Relaxed structures: Fd-3m YPt2(111) on P-3m1 SrZn2P2(0001)

4 cells of YPt2(111) on 7 of SrZn2P2(0001), with [01-1] along [5-4-10]; the film is strained by −0.3% and −0.3% in the plane and +0.4% along its normal. The learned potential PET-MAD placed the film on the substrate, for up to three pairs of terminations. DFT then relaxed up to 6 Å on each side of the interface, with the rest of the substrate held and the rest of the film rigid, and the same atoms of each slab alone.

The interface (56 P, 48 Pt, 28 Sr, 24 Y and 56 Zn atoms), relaxed in r2SCAN+rVV10:
212
Lattice="-2.034 10.5691 0 -8.1361 -7.0461 0 0 0 53.76" pbc="T T F"
Zn -8.138 -2.347 6.82
Zn -4.07 -2.347 6.82
Zn -6.104 1.176 6.82
Zn -2.036 1.176 6.82
Zn -8.138 4.699 6.82
Zn -4.07 4.699 6.82
Zn -2.036 8.222 6.82
P -8.139 -4.697 7.167
P -6.105 -1.174 7.167
P -2.037 -1.174 7.167
P -8.139 2.349 7.167
P -4.071 2.349 7.167
P -6.105 5.872 7.167
P -2.037 5.872 7.167
Sr -6.104 -3.522 9.234
Sr -8.138 0.001 9.234
Sr -4.07 0.001 9.234
Sr -0.002 0.001 9.234
Sr -6.104 3.524 9.234
Sr -2.036 3.524 9.234
Sr -4.07 7.047 9.234
P -8.137 -2.349 11.169
P -4.069 -2.349 11.169
P -6.103 1.174 11.169
P -2.035 1.174 11.169
P -8.137 4.697 11.169
P -4.069 4.697 11.169
P -2.035 8.22 11.169
Zn -8.136 -4.697 11.833
Zn -6.102 -1.174 11.833
Zn -2.034 -1.174 11.833
Zn -8.136 2.349 11.833
Zn -4.068 2.349 11.833
Zn -6.102 5.872 11.833
Zn -2.034 5.872 11.833
Zn -8.136 -2.349 13.675
Zn -4.068 -2.349 13.675
Zn -6.102 1.174 13.675
Zn -2.034 1.174 13.675
Zn -8.136 4.697 13.675
Zn -4.068 4.697 13.675
Zn -2.034 8.22 13.675
P -8.136 -4.697 14.342
P -6.102 -1.174 14.342
P -2.034 -1.174 14.342
P -8.136 2.349 14.342
P -4.068 2.349 14.342
P -6.102 5.872 14.342
P -2.034 5.872 14.342
Sr -6.102 -3.523 16.294
Sr -8.136 0 16.294
Sr -4.068 0 16.294
Sr 0 0 16.294
Sr -6.102 3.523 16.294
Sr -2.034 3.523 16.294
Sr -4.068 7.046 16.294
P -8.136 -2.349 18.245
P -4.068 -2.349 18.245
P -6.102 1.174 18.245
P -2.034 1.174 18.245
P -8.136 4.697 18.245
P -4.068 4.697 18.245
P -2.034 8.22 18.245
Zn -8.136 -4.697 18.912
Zn -6.102 -1.174 18.912
Zn -2.034 -1.174 18.912
Zn -8.136 2.349 18.912
Zn -4.068 2.349 18.912
Zn -6.102 5.872 18.912
Zn -2.034 5.872 18.912
Zn -8.136 -2.349 20.755
Zn -4.068 -2.349 20.755
Zn -6.102 1.174 20.755
Zn -2.034 1.174 20.755
Zn -8.136 4.697 20.755
Zn -4.068 4.697 20.755
Zn -2.034 8.22 20.755
P -8.136 -4.697 21.422
P -6.102 -1.174 21.422
P -2.034 -1.174 21.422
P -8.136 2.349 21.422
P -4.068 2.349 21.422
P -6.102 5.872 21.422
P -2.034 5.872 21.422
Sr -6.102 -3.523 23.373
Sr -8.136 0 23.373
Sr -4.068 0 23.373
Sr 0 0 23.373
Sr -6.102 3.523 23.373
Sr -2.034 3.523 23.373
Sr -4.068 7.046 23.373
P -8.136 -2.349 25.324
P -4.068 -2.349 25.324
P -6.102 1.174 25.324
P -2.034 1.174 25.324
P -8.136 4.697 25.324
P -4.068 4.697 25.324
P -2.034 8.22 25.324
Zn -8.136 -4.697 25.991
Zn -6.102 -1.174 25.991
Zn -2.034 -1.174 25.991
Zn -8.136 2.349 25.991
Zn -4.068 2.349 25.991
Zn -6.102 5.872 25.991
Zn -2.034 5.872 25.991
Zn -8.136 -2.349 27.834
Zn -4.068 -2.349 27.834
Zn -6.102 1.174 27.834
Zn -2.034 1.174 27.834
Zn -8.136 4.697 27.834
Zn -4.068 4.697 27.834
Zn -2.034 8.22 27.834
P -8.143 -4.696 28.495
P -6.1 -1.182 28.495
P -2.033 -1.176 28.497
P -4.07 2.338 28.502
P -8.143 2.355 28.502
P -6.092 5.873 28.503
P -2.029 5.876 28.496
Sr -6.1 -3.558 30.439
Sr -8.107 0.014 30.435
Sr -6.1 3.52 30.415
Sr -2.063 3.536 30.439
Sr -4.06 -0.055 30.466
Sr -0.045 0.02 30.464
Sr -4.026 7.075 30.468
P -8.137 -2.351 32.3
P -4.017 -2.448 32.435
P -5.99 1.166 32.437
P -2.14 1.172 32.431
P -8.186 4.602 32.434
P -4.119 4.783 32.435
P -1.973 8.31 32.428
Zn -5.38 -4.187 33.723
Zn -2.027 -1.185 33.682
Zn -7.929 0.946 33.703
Zn -2.957 3.229 33.719
Y -8.28 -4.654 33.849
Y -6.074 -1.329 33.849
Zn -4.079 0.993 33.866
Zn -9.296 3.04 33.861
Y -1.921 5.978 33.859
Zn -4.92 6.523 33.863
Y -6.096 3.518 34.227
Pt -6.874 -3.343 35.919
Pt -7.902 -0.778 35.927
Pt -3.142 -0.15 35.941
Pt -1.47 4.097 35.926
Pt -4.381 7.89 35.933
Pt -2.596 9.841 35.945
Pt -8.091 1.954 35.968
Pt -3.744 2.556 35.982
Pt -8.637 4.569 36.047
Pt -6.438 6.029 35.987
Pt -5.73 0.777 36.064
Pt -3.91 5.181 36.057
Y -4.967 -1.8 37.356
Y -1.069 1.68 37.368
Y -2.052 7.13 37.368
Y -6.088 3.506 37.649
Pt -8.12 -2.363 38.099
Pt -4.013 1.143 38.163
Pt -9.156 2.904 38.162
Pt -5.067 6.485 38.163
Y -6.142 -4.673 38.704
Y -7.112 0.487 38.709
Y -2.969 4.124 38.708
Y -2.021 -1.191 38.777
Pt -8.116 -6.476 40.344
Pt -8.626 -3.834 40.343
Pt -4.047 -2.953 40.344
Pt -6.591 -2.074 40.346
Pt -9.133 -1.192 40.344
Pt -4.558 -0.311 40.343
Pt -2.523 1.449 40.346
Pt -9.643 1.45 40.343
Pt -5.064 2.331 40.344
Pt -7.608 3.21 40.346
Pt -5.575 4.973 40.343
Pt -3.54 6.733 40.346
Y -6.08 -4.716 41.978
Y -2.012 -1.192 41.978
Y -7.097 0.569 41.978
Y -3.029 4.092 41.978
Pt -5.064 -1.781 42.528
Pt -0.996 1.742 42.528
Pt -6.081 3.503 42.528
Pt -2.013 7.026 42.528
Y -8.114 -2.368 43.047
Y -4.046 1.155 43.047
Y -9.131 2.917 43.047
Y -5.063 6.44 43.047
Pt -7.634 -4.813 44.692
Pt -5.388 -3.331 44.685
Pt -3.566 -1.29 44.692
Pt -6.246 -0.73 44.692
Pt -1.32 0.192 44.685
Pt -8.651 0.472 44.692
Pt -6.405 1.953 44.685
Pt -2.178 2.793 44.692
Pt -4.583 3.995 44.692
Pt -7.263 4.555 44.692
Pt -2.337 5.477 44.685
Pt -3.195 8.078 44.692
Y -8.109 -2.381 46.38
Y -4.041 1.142 46.38
Y -9.126 2.904 46.38
Y -5.058 6.427 46.38
Pt -6.085 -4.7 46.939
Pt -2.017 -1.177 46.939
Pt -7.102 0.585 46.939
Pt -3.034 4.108 46.939

The strained slab of Fd-3m YPt2(111) alone (48 Pt and 24 Y atoms), relaxed in r2SCAN+rVV10:
72
Lattice="-2.034 10.5691 0 -8.1361 -7.0461 0 0 0 25.6" pbc="T T F"
Y -5.048 -1.784 6.639
Y -0.972 1.756 6.638
Y -6.061 3.52 6.639
Y -2.005 7.028 6.641
Pt -7.219 -3.685 8.034
Pt -7.394 -0.935 8.04
Pt -3.164 -0.164 8.031
Pt -5.632 1.066 8.026
Pt -8.248 1.596 8.033
Pt -3.327 2.586 8.035
Pt -8.418 4.345 8.037
Pt -1.554 4.579 8.026
Pt -4.167 5.123 8.037
Pt -6.642 6.334 8.028
Pt -4.35 7.872 8.042
Pt -2.582 9.868 8.026
Y -5.054 -1.787 9.763
Y -0.984 1.736 9.761
Y -6.069 3.498 9.763
Y -2.002 7.021 9.764
Pt -8.111 -2.373 10.192
Pt -4.045 1.153 10.19
Pt -9.134 2.913 10.191
Pt -5.063 6.433 10.193
Y -6.076 -4.732 10.759
Y -2.01 -1.207 10.758
Y -7.094 0.555 10.757
Y -3.023 4.076 10.758
Pt -8.114 -6.485 12.413
Pt -8.625 -3.843 12.412
Pt -4.046 -2.962 12.413
Pt -6.589 -2.083 12.415
Pt -9.131 -1.201 12.413
Pt -4.557 -0.32 12.412
Pt -9.642 1.441 12.412
Pt -2.521 1.44 12.415
Pt -5.063 2.322 12.413
Pt -7.606 3.201 12.415
Pt -5.574 4.964 12.412
Pt -3.538 6.724 12.415
Y -6.079 -4.725 14.047
Y -2.011 -1.202 14.047
Y -7.096 0.56 14.047
Y -3.028 4.083 14.047
Pt -5.062 -1.79 14.597
Pt -0.994 1.733 14.597
Pt -6.08 3.494 14.597
Pt -2.011 7.017 14.597
Y -8.112 -2.377 15.116
Y -4.044 1.146 15.116
Y -9.129 2.908 15.116
Y -5.061 6.431 15.116
Pt -7.633 -4.822 16.761
Pt -5.387 -3.34 16.754
Pt -3.565 -1.299 16.761
Pt -6.244 -0.739 16.761
Pt -1.319 0.183 16.754
Pt -8.65 0.462 16.761
Pt -6.404 1.944 16.754
Pt -2.176 2.784 16.761
Pt -4.582 3.986 16.761
Pt -7.261 4.545 16.761
Pt -2.336 5.467 16.754
Pt -3.193 8.069 16.761
Y -8.107 -2.39 18.449
Y -4.039 1.133 18.449
Y -9.124 2.895 18.449
Y -5.056 6.418 18.449
Pt -6.084 -4.709 19.008
Pt -2.016 -1.186 19.008
Pt -7.101 0.576 19.008
Pt -3.033 4.099 19.008

The interface (56 P, 48 Pt, 28 Sr, 24 Y and 56 Zn atoms), relaxed in r2SCAN+rVV10:
212
Lattice="-2.034 10.5691 0 -8.1361 -7.0461 0 0 0 53.76" pbc="T T F"
Zn -8.138 -2.347 7.13
Zn -4.07 -2.347 7.13
Zn -6.104 1.176 7.13
Zn -2.036 1.176 7.13
Zn -8.138 4.699 7.13
Zn -4.07 4.699 7.13
Zn -2.036 8.222 7.13
P -8.139 -4.697 7.477
P -6.105 -1.174 7.477
P -2.037 -1.174 7.477
P -8.139 2.349 7.477
P -4.071 2.349 7.477
P -6.105 5.872 7.477
P -2.037 5.872 7.477
Sr -6.104 -3.522 9.543
Sr -8.138 0.001 9.543
Sr -4.07 0.001 9.543
Sr -0.002 0.001 9.543
Sr -6.104 3.524 9.543
Sr -2.036 3.524 9.543
Sr -4.07 7.047 9.543
P -8.137 -2.349 11.478
P -4.069 -2.349 11.478
P -6.103 1.174 11.478
P -2.035 1.174 11.478
P -8.137 4.697 11.478
P -4.069 4.697 11.478
P -2.035 8.22 11.478
Zn -8.136 -4.697 12.142
Zn -6.102 -1.174 12.142
Zn -2.034 -1.174 12.142
Zn -8.136 2.349 12.142
Zn -4.068 2.349 12.142
Zn -6.102 5.872 12.142
Zn -2.034 5.872 12.142
Zn -8.136 -2.349 13.985
Zn -4.068 -2.349 13.985
Zn -6.102 1.174 13.985
Zn -2.034 1.174 13.985
Zn -8.136 4.697 13.985
Zn -4.068 4.697 13.985
Zn -2.034 8.22 13.985
P -8.136 -4.697 14.652
P -6.102 -1.174 14.652
P -2.034 -1.174 14.652
P -8.136 2.349 14.652
P -4.068 2.349 14.652
P -6.102 5.872 14.652
P -2.034 5.872 14.652
Sr -6.102 -3.523 16.603
Sr -8.136 0 16.603
Sr -4.068 0 16.603
Sr 0 0 16.603
Sr -6.102 3.523 16.603
Sr -2.034 3.523 16.603
Sr -4.068 7.046 16.603
P -8.136 -2.349 18.554
P -4.068 -2.349 18.554
P -6.102 1.174 18.554
P -2.034 1.174 18.554
P -8.136 4.697 18.554
P -4.068 4.697 18.554
P -2.034 8.22 18.554
Zn -8.136 -4.697 19.221
Zn -6.102 -1.174 19.221
Zn -2.034 -1.174 19.221
Zn -8.136 2.349 19.221
Zn -4.068 2.349 19.221
Zn -6.102 5.872 19.221
Zn -2.034 5.872 19.221
Zn -8.136 -2.349 21.064
Zn -4.068 -2.349 21.064
Zn -6.102 1.174 21.064
Zn -2.034 1.174 21.064
Zn -8.136 4.697 21.064
Zn -4.068 4.697 21.064
Zn -2.034 8.22 21.064
P -8.136 -4.697 21.731
P -6.102 -1.174 21.731
P -2.034 -1.174 21.731
P -8.136 2.349 21.731
P -4.068 2.349 21.731
P -6.102 5.872 21.731
P -2.034 5.872 21.731
Sr -6.102 -3.523 23.682
Sr -8.136 0 23.682
Sr -4.068 0 23.682
Sr 0 0 23.682
Sr -6.102 3.523 23.682
Sr -2.034 3.523 23.682
Sr -4.068 7.046 23.682
P -8.136 -2.349 25.633
P -4.068 -2.349 25.633
P -6.102 1.174 25.633
P -2.034 1.174 25.633
P -8.136 4.697 25.633
P -4.068 4.697 25.633
P -2.034 8.22 25.633
Zn -8.136 -4.697 26.3
Zn -6.102 -1.174 26.3
Zn -2.034 -1.174 26.3
Zn -8.136 2.349 26.3
Zn -4.068 2.349 26.3
Zn -6.102 5.872 26.3
Zn -2.034 5.872 26.3
Zn -8.136 -2.349 28.143
Zn -4.068 -2.349 28.143
Zn -6.102 1.174 28.143
Zn -2.034 1.174 28.143
Zn -8.136 4.697 28.143
Zn -4.068 4.697 28.143
Zn -2.034 8.22 28.143
P -8.136 -4.697 28.779
P -6.094 -1.184 28.815
P -2.037 -1.169 28.817
P -8.149 2.346 28.814
P -4.063 2.361 28.815
P -6.105 5.866 28.816
P -2.028 5.871 28.817
Sr -4.067 7.045 30.749
Sr -6.061 -3.548 30.769
Sr -8.102 -0.013 30.751
Sr -4.077 0.041 30.75
Sr -0.04 -0.021 30.767
Sr -6.132 3.496 30.75
Sr -2.03 3.568 30.775
P -4.121 -2.168 32.587
P -4.196 4.557 32.589
P -1.856 8.181 32.593
Zn -8.13 -4.697 32.677
P -6.11 1.174 32.729
Zn -6.277 -1.114 33.394
Zn -4.037 2.168 33.39
Zn -8.008 2.472 33.39
Zn -3.785 8.899 33.647
P -8.45 -2.289 33.745
P -1.929 0.88 33.737
P -7.926 4.94 33.731
Zn -2.622 5.866 33.661
Zn -5.816 6.381 33.657
Y -4.015 -1.172 35.329
Y -9.175 0.524 35.319
Y -5.119 4.158 35.32
Y -8.131 -4.693 35.457
Pt -4.067 7.049 35.608
Pt -7.051 -1.752 35.688
Pt -3.094 1.814 35.683
Pt -8.161 3.476 35.684
Y -6.097 1.17 36.313
Y -5.075 -4.123 36.477
Y -1.026 -0.591 36.463
Y -2.043 4.698 36.48
Pt -3.047 -2.34 37.928
Pt -5.593 -1.44 37.925
Pt -8.61 2.012 37.893
Pt -4.079 2.946 37.92
Pt -4.588 5.592 37.939
Pt -2.553 7.343 37.939
Pt -7.134 -5.918 37.995
Pt -7.592 -3.255 37.966
Pt -8.154 -0.638 37.98
Pt -3.557 0.315 37.976
Pt -1.531 2.061 37.97
Pt -6.626 3.816 37.968
Y -6.103 1.18 39.622
Y -5.071 -4.102 39.677
Y -1.022 -0.6 39.673
Y -2.044 4.708 39.679
Pt -8.148 -4.698 40.179
Pt -4.085 -1.198 40.159
Pt -9.155 0.607 40.157
Pt -5.073 4.099 40.158
Y -7.123 -1.769 40.691
Y -3.055 1.754 40.691
Y -8.14 3.516 40.691
Y -4.072 7.039 40.691
Pt -6.616 -4.41 42.347
Pt -4.583 -2.647 42.345
Pt -2.548 -0.887 42.347
Pt -5.09 -0.005 42.345
Pt -7.633 0.874 42.347
Pt -0.515 0.876 42.345
Pt -5.6 2.637 42.345
Pt -1.022 3.518 42.345
Pt -3.565 4.397 42.347
Pt -6.107 5.28 42.345
Pt -1.532 6.16 42.345
Pt -2.038 8.803 42.345
Y -7.122 -1.764 44.046
Y -3.054 1.759 44.046
Y -8.139 3.521 44.046
Y -4.071 7.044 44.046
Pt -5.087 -4.117 44.503
Pt -1.019 -0.594 44.503
Pt -6.104 1.168 44.503
Pt -2.036 4.691 44.503
Y -8.141 -4.7 45.513
Y -4.073 -1.177 45.513
Y -9.158 0.585 45.513
Y -5.09 4.108 45.513
Pt -6.128 -2.918 46.63
Pt -8.626 -2.052 46.635
Pt -6.627 -0.322 46.633
Pt -2.06 0.605 46.63
Pt -4.558 1.471 46.635
Pt -7.145 2.367 46.63
Pt -9.643 3.233 46.635
Pt -2.558 3.201 46.633
Pt -7.644 4.963 46.633
Pt -3.077 5.89 46.63
Pt -5.575 6.756 46.635
Pt -3.575 8.486 46.633

The strained slab of Fd-3m YPt2(111) alone (48 Pt and 24 Y atoms), relaxed in r2SCAN+rVV10:
72
Lattice="-2.034 10.5691 0 -8.1361 -7.0461 0 0 0 25.6" pbc="T T F"
Y -8.162 -4.771 7.121
Y -4.062 -1.181 7.146
Y -9.125 0.604 7.127
Y -5.122 4.14 7.128
Pt -7.113 -1.573 7.534
Pt -2.946 1.773 7.533
Pt -8.115 3.572 7.533
Pt -4.151 7.027 7.535
Y -6.107 1.159 8.349
Y -2.048 4.673 8.339
Y -5.101 -4.134 8.359
Y -1.031 -0.617 8.382
Pt -7.657 -3.287 9.663
Pt -4.104 2.954 9.745
Pt -2.505 7.323 9.74
Pt -7.186 -5.935 9.824
Pt -3 -2.321 9.827
Pt -5.59 -1.559 9.827
Pt -3.634 0.3 9.764
Pt -8.585 2.013 9.76
Pt -6.638 3.875 9.826
Pt -4.572 5.601 9.834
Pt -8.115 -0.641 9.893
Pt -1.579 2.036 9.885
Y -6.101 1.19 11.549
Y -2.034 4.709 11.546
Y -5.087 -4.098 11.555
Y -1.018 -0.576 11.566
Pt -8.107 -4.646 12.011
Pt -4.064 -1.156 12.016
Pt -9.187 0.618 12.013
Pt -5.077 4.086 12.016
Y -7.124 -1.762 12.548
Y -3.056 1.761 12.548
Y -8.141 3.523 12.548
Y -4.073 7.046 12.548
Pt -6.616 -4.403 14.205
Pt -4.583 -2.64 14.202
Pt -2.548 -0.88 14.205
Pt -5.09 0.003 14.203
Pt -7.633 0.881 14.205
Pt -0.515 0.883 14.202
Pt -5.6 2.644 14.202
Pt -1.022 3.526 14.203
Pt -3.565 4.404 14.205
Pt -6.107 5.287 14.203
Pt -1.532 6.167 14.202
Pt -2.039 8.81 14.203
Y -7.122 -1.756 15.903
Y -3.054 1.767 15.903
Y -8.139 3.528 15.903
Y -4.071 7.051 15.903
Pt -5.088 -4.109 16.36
Pt -1.02 -0.587 16.36
Pt -6.105 1.175 16.36
Pt -2.037 4.698 16.36
Y -8.141 -4.692 17.37
Y -4.073 -1.169 17.37
Y -9.158 0.592 17.37
Y -5.09 4.115 17.37
Pt -6.128 -2.911 18.487
Pt -8.626 -2.044 18.493
Pt -6.627 -0.315 18.49
Pt -2.06 0.612 18.487
Pt -4.558 1.479 18.493
Pt -7.145 2.374 18.487
Pt -9.643 3.24 18.493
Pt -2.559 3.208 18.49
Pt -7.644 4.97 18.49
Pt -3.077 5.897 18.487
Pt -5.575 6.763 18.493
Pt -3.576 8.493 18.49

The interface (56 P, 48 Pt, 28 Sr, 24 Y and 56 Zn atoms), relaxed in r2SCAN+rVV10:
212
Lattice="-2.034 10.5691 0 -8.1361 -7.0461 0 0 0 53.76" pbc="T T F"
Zn -8.138 -2.347 7.104
Zn -4.07 -2.347 7.104
Zn -6.104 1.176 7.104
Zn -2.036 1.176 7.104
Zn -8.138 4.699 7.104
Zn -4.07 4.699 7.104
Zn -2.036 8.222 7.104
P -8.139 -4.697 7.451
P -6.105 -1.174 7.451
P -2.037 -1.174 7.451
P -8.139 2.349 7.451
P -4.071 2.349 7.451
P -6.105 5.872 7.451
P -2.037 5.872 7.451
Sr -6.104 -3.522 9.517
Sr -8.138 0.001 9.517
Sr -4.07 0.001 9.517
Sr -0.002 0.001 9.517
Sr -6.104 3.524 9.517
Sr -2.036 3.524 9.517
Sr -4.07 7.047 9.517
P -8.137 -2.349 11.452
P -4.069 -2.349 11.452
P -6.103 1.174 11.452
P -2.035 1.174 11.452
P -8.137 4.697 11.452
P -4.069 4.697 11.452
P -2.035 8.22 11.452
Zn -8.136 -4.697 12.116
Zn -6.102 -1.174 12.116
Zn -2.034 -1.174 12.116
Zn -8.136 2.349 12.116
Zn -4.068 2.349 12.116
Zn -6.102 5.872 12.116
Zn -2.034 5.872 12.116
Zn -8.136 -2.349 13.959
Zn -4.068 -2.349 13.959
Zn -6.102 1.174 13.959
Zn -2.034 1.174 13.959
Zn -8.136 4.697 13.959
Zn -4.068 4.697 13.959
Zn -2.034 8.22 13.959
P -8.136 -4.697 14.626
P -6.102 -1.174 14.626
P -2.034 -1.174 14.626
P -8.136 2.349 14.626
P -4.068 2.349 14.626
P -6.102 5.872 14.626
P -2.034 5.872 14.626
Sr -6.102 -3.523 16.577
Sr -8.136 0 16.577
Sr -4.068 0 16.577
Sr 0 0 16.577
Sr -6.102 3.523 16.577
Sr -2.034 3.523 16.577
Sr -4.068 7.046 16.577
P -8.136 -2.349 18.528
P -4.068 -2.349 18.528
P -6.102 1.174 18.528
P -2.034 1.174 18.528
P -8.136 4.697 18.528
P -4.068 4.697 18.528
P -2.034 8.22 18.528
Zn -8.136 -4.697 19.195
Zn -6.102 -1.174 19.195
Zn -2.034 -1.174 19.195
Zn -8.136 2.349 19.195
Zn -4.068 2.349 19.195
Zn -6.102 5.872 19.195
Zn -2.034 5.872 19.195
Zn -8.136 -2.349 21.038
Zn -4.068 -2.349 21.038
Zn -6.102 1.174 21.038
Zn -2.034 1.174 21.038
Zn -8.136 4.697 21.038
Zn -4.068 4.697 21.038
Zn -2.034 8.22 21.038
P -8.136 -4.697 21.705
P -6.102 -1.174 21.705
P -2.034 -1.174 21.705
P -8.136 2.349 21.705
P -4.068 2.349 21.705
P -6.102 5.872 21.705
P -2.034 5.872 21.705
Sr -6.102 -3.523 23.656
Sr -8.136 0 23.656
Sr -4.068 0 23.656
Sr 0 0 23.656
Sr -6.102 3.523 23.656
Sr -2.034 3.523 23.656
Sr -4.068 7.046 23.656
P -8.136 -2.349 25.607
P -4.068 -2.349 25.607
P -6.102 1.174 25.607
P -2.034 1.174 25.607
P -8.136 4.697 25.607
P -4.068 4.697 25.607
P -2.034 8.22 25.607
Zn -8.136 -4.697 26.274
Zn -6.102 -1.174 26.274
Zn -2.034 -1.174 26.274
Zn -8.136 2.349 26.274
Zn -4.068 2.349 26.274
Zn -6.102 5.872 26.274
Zn -2.034 5.872 26.274
Zn -8.136 -2.349 28.117
Zn -4.068 -2.349 28.117
Zn -6.102 1.174 28.117
Zn -2.034 1.174 28.117
Zn -8.136 4.697 28.117
Zn -4.068 4.697 28.117
Zn -2.034 8.22 28.117
P -8.133 -4.688 28.781
P -6.097 -1.177 28.782
P -2.038 -1.176 28.772
P -8.131 2.345 28.779
P -4.067 2.348 28.791
P -6.104 5.874 28.79
P -2.038 5.869 28.784
Sr -8.132 -0.033 30.71
Sr -4.066 -0.014 30.727
Sr -0.008 0.009 30.679
Sr -6.102 3.526 30.716
Sr -2.037 3.528 30.742
Sr -4.072 7.059 30.725
Sr -6.096 -3.499 30.755
P -2.012 8.224 32.587
P -8.144 -2.382 32.716
P -6.136 1.151 32.702
P -2.05 1.172 32.719
P -8.146 4.701 32.679
P -4.059 4.707 32.784
P -4.035 -2.287 32.863
Zn -4.105 2.309 33.144
Zn -8.162 2.364 33.081
Zn -6.112 5.883 33.134
Zn -8.194 -4.756 33.225
Zn -1.903 -1.141 33.17
Zn -2.011 5.97 33.267
Zn -6.121 -1.202 33.371
Pt -7.347 -3.132 35.016
Pt -3.01 0.528 35.057
Pt -5.66 1.263 35.097
Pt -8.768 4.592 35.053
Pt -4.305 5.646 35.059
Pt -2.929 -2.26 35.205
Pt -7.677 -0.504 35.437
Pt -2.689 9.859 35.447
Pt -4.905 -4.077 35.484
Pt -3.646 3.119 35.501
Pt -1.733 4.889 35.535
Pt -8.235 1.996 35.571
Y -1.041 2.069 36.447
Y -6.21 3.873 36.544
Y -5.188 -1.36 36.573
Y -2.26 7.369 36.666
Pt -4.226 1.334 37.385
Pt -5.04 6.736 37.405
Pt -8.064 -2.196 37.466
Pt -9.217 3.532 37.464
Y -2.158 -0.817 37.937
Y -6.178 -4.353 37.989
Y -7.218 0.887 38.013
Y -3.121 4.399 38.045
Pt -9.245 -0.873 39.543
Pt -9.782 1.762 39.499
Pt -4.162 -2.626 39.569
Pt -2.575 1.793 39.558
Pt -5.15 2.651 39.58
Pt -5.697 5.28 39.586
Pt -8.191 -6.163 39.72
Pt -8.671 -3.506 39.693
Pt -6.677 -1.692 39.685
Pt -4.602 0.02 39.675
Pt -7.703 3.482 39.678
Pt -3.663 7.039 39.677
Y -6.146 -4.392 41.271
Y -2.078 -0.869 41.271
Y -7.163 0.892 41.271
Y -3.095 4.415 41.271
Pt -5.128 -1.457 41.83
Pt -1.06 2.066 41.83
Pt -6.145 3.828 41.83
Pt -2.077 7.351 41.83
Y -8.181 -2.044 42.296
Y -4.112 1.479 42.296
Y -9.197 3.24 42.296
Y -5.129 6.763 42.296
Pt -7.672 -4.696 44.037
Pt -5.652 -2.928 44.028
Pt -3.604 -1.173 44.037
Pt -6.147 -0.275 44.028
Pt -8.689 0.588 44.037
Pt -1.584 0.595 44.028
Pt -6.669 2.357 44.028
Pt -2.079 3.248 44.028
Pt -4.621 4.111 44.037
Pt -7.164 5.009 44.028
Pt -2.601 5.88 44.028
Pt -3.096 8.532 44.028
Y -8.178 -2.042 45.529
Y -4.11 1.481 45.529
Y -9.195 3.242 45.529
Y -5.127 6.765 45.529
Pt -6.144 -4.398 46.316
Pt -2.075 -0.875 46.316
Pt -7.16 0.887 46.316
Pt -3.092 4.41 46.316
Y -5.127 -1.453 46.679
Y -1.059 2.07 46.679
Y -6.144 3.831 46.679
Y -2.076 7.354 46.679

The strained slab of Fd-3m YPt2(111) alone (48 Pt and 24 Y atoms), relaxed in r2SCAN+rVV10:
72
Lattice="-2.034 10.5691 0 -8.1361 -7.0461 0 0 0 25.6" pbc="T T F"
Pt -7.673 -0.546 7.135
Pt -3.605 2.977 7.135
Pt -8.69 4.739 7.135
Pt -4.622 8.262 7.135
Pt -7.157 -3.23 7.153
Pt -3.089 0.293 7.153
Pt -5.671 1.188 7.154
Pt -8.174 2.055 7.153
Pt -1.603 4.711 7.154
Pt -4.106 5.578 7.153
Pt -6.688 6.472 7.154
Pt -2.62 9.995 7.154
Y -5.138 -1.447 8.319
Y -1.07 2.076 8.319
Y -6.155 3.838 8.319
Y -2.087 7.361 8.319
Pt -8.186 -2.028 9.251
Pt -4.118 1.495 9.251
Pt -9.203 3.257 9.251
Pt -5.135 6.78 9.251
Y -6.158 -4.391 9.773
Y -2.09 -0.868 9.773
Y -7.175 0.894 9.773
Y -3.107 4.417 9.773
Pt -8.195 -6.161 11.431
Pt -8.702 -3.517 11.409
Pt -4.127 -2.638 11.431
Pt -6.671 -1.753 11.433
Pt -9.212 -0.876 11.431
Pt -4.634 0.006 11.409
Pt -9.719 1.767 11.409
Pt -2.603 1.77 11.433
Pt -5.144 2.647 11.431
Pt -7.688 3.531 11.433
Pt -5.651 5.29 11.409
Pt -3.62 7.054 11.433
Y -6.159 -4.393 13.055
Y -2.091 -0.87 13.055
Y -7.176 0.892 13.055
Y -3.108 4.415 13.055
Pt -5.141 -1.458 13.614
Pt -1.072 2.066 13.614
Pt -6.158 3.827 13.614
Pt -2.09 7.35 13.614
Y -8.193 -2.045 14.081
Y -4.125 1.478 14.081
Y -9.21 3.24 14.081
Y -5.142 6.763 14.081
Pt -7.684 -4.697 15.821
Pt -5.665 -2.928 15.812
Pt -3.616 -1.174 15.821
Pt -6.16 -0.276 15.812
Pt -8.701 0.588 15.821
Pt -1.597 0.595 15.812
Pt -6.682 2.356 15.812
Pt -2.092 3.247 15.812
Pt -4.633 4.111 15.821
Pt -7.177 5.009 15.812
Pt -2.614 5.879 15.812
Pt -3.109 8.532 15.812
Y -8.191 -2.043 17.313
Y -4.123 1.48 17.313
Y -9.208 3.242 17.313
Y -5.14 6.765 17.313
Pt -6.156 -4.399 18.101
Pt -2.088 -0.875 18.101
Pt -7.173 0.886 18.101
Pt -3.105 4.409 18.101
Y -5.14 -1.454 18.463
Y -1.072 2.069 18.463
Y -6.157 3.831 18.463
Y -2.089 7.354 18.463
